Relaxed crystal structures

Sr4Cu2O7 (P21/c), relaxed in r2SCAN+U+rVV10:
{"group": "P2_1/c", "cell": {"a": 6.696, "b": 5.425, "c": 10.699, "beta": 113.68}, "sites": [["Sr", "4e", 0.2876, 0.2228, 0.2056], ["Sr", "4e", 0.2877, 0.7325, 0.4393], ["Cu", "4e", 0.0006, 0.2411, 0.3846], ["O", "2a", 0, 0, 0], ["O", "4e", 0.0006, 0.509, 0.7758], ["O", "4e", 0.3093, 0.726, 0.1891], ["O", "4e", 0.3104, 0.2348, 0.4654]]}

YCuO2 (P63/mmc), relaxed in r2SCAN+U+rVV10:
{"group": "P6_3/mmc", "cell": {"a": 3.512, "c": 11.397}, "sites": [["Y", "2a", 0, 0, 0], ["Cu", "2c", "1/3", "2/3", 0.25], ["O", "4f", "1/3", "2/3", 0.0903]]}

KCuO (I4/mmm), relaxed in r2SCAN+U+rVV10:
{"group": "I4/mmm", "cell": {"a": 9.197, "c": 5.425}, "sites": [["K", "8i", 0.3102, 0, 0], ["Cu", "8h", 0.3605, 0.3605, 0], ["O", "8j", 0.2188, 0.5, 0]]}

Sr2CuO2Cl (R-3m), relaxed in r2SCAN+U+rVV10:
{"group": "R-3m", "cell": {"a": 3.988, "c": 27.393}, "sites": [["Sr", "6c", 0, 0, 0.2435], ["Cu", "3a", 0, 0, 0], ["O", "6c", 0, 0, 0.0659], ["Cl", "3b", 0, 0, 0.5]]}

Sr2CuO2Cl (R-3m), relaxed in HSEsol:
{"group": "R-3m", "cell": {"a": 3.958, "c": 27.374}, "sites": [["Sr", "6c", 0, 0, 0.2436], ["Cu", "3a", 0, 0, 0], ["O", "6c", 0, 0, 0.0653], ["Cl", "3b", 0, 0, 0.5]]}

Sr2CuO2Br (R-3m), relaxed in r2SCAN+U+rVV10:
{"group": "R-3m", "cell": {"a": 4.016, "c": 28.267}, "sites": [["Sr", "6c", 0, 0, 0.2469], ["Cu", "3a", 0, 0, 0], ["O", "6c", 0, 0, 0.0639], ["Br", "3b", 0, 0, 0.5]]}

CuCdVO4 (Cmcm), relaxed in r2SCAN+U+rVV10:
{"group": "Cmcm", "cell": {"a": 5.942, "b": 8.943, "c": 6.525}, "sites": [["Cu", "4c", 0, 0.3159, 0.25], ["Cd", "4a", 0, 0, 0], ["V", "4c", 0, 0.6368, 0.25], ["O", "8f", 0, 0.2556, 0.5348], ["O", "8g", 0.2352, 0.5197, 0.25]]}

SmCuO2 (R-3m), relaxed in r2SCAN+U+rVV10:
{"group": "R-3m", "cell": {"a": 3.64, "c": 17.11}, "sites": [["Sm", "3a", 0, 0, 0], ["Cu", "3b", 0, 0, 0.5], ["O", "6c", 0, 0, 0.394]]}

LiCuO (I4/mmm), relaxed in r2SCAN+U+rVV10:
{"group": "I4/mmm", "cell": {"a": 8.402, "c": 3.784}, "sites": [["Li", "8i", 0.3528, 0, 0], ["Cu", "8h", 0.3415, 0.3415, 0], ["O", "8j", 0.1892, 0.5, 0]]}

CuNbO3 (C2/m), relaxed in r2SCAN+U+rVV10:
{"group": "C2/m", "cell": {"a": 9.438, "b": 8.446, "c": 6.665, "beta": 93.02}, "sites": [["Cu", "4g", 0, 0.1572, 0], ["Cu", "4i", 0.2255, 0, 0.2131], ["Nb", "4h", 0, 0.2015, 0.5], ["Nb", "4i", 0.2582, 0, 0.7429], ["O", "4i", 0.1277, 0, 0.4451], ["O", "4i", 0.3335, 0, 0.9951], ["O", "8j", 0.1033, 0.1654, 0.7667], ["O", "8j", 0.1282, 0.3383, 0.3864]]}

CuRhO2 (R-3m), relaxed in r2SCAN+U+rVV10:
{"group": "R-3m", "cell": {"a": 3.065, "c": 17.134}, "sites": [["Cu", "3a", 0, 0, 0], ["Rh", "3b", 0, 0, 0.5], ["O", "6c", 0, 0, 0.1075]]}
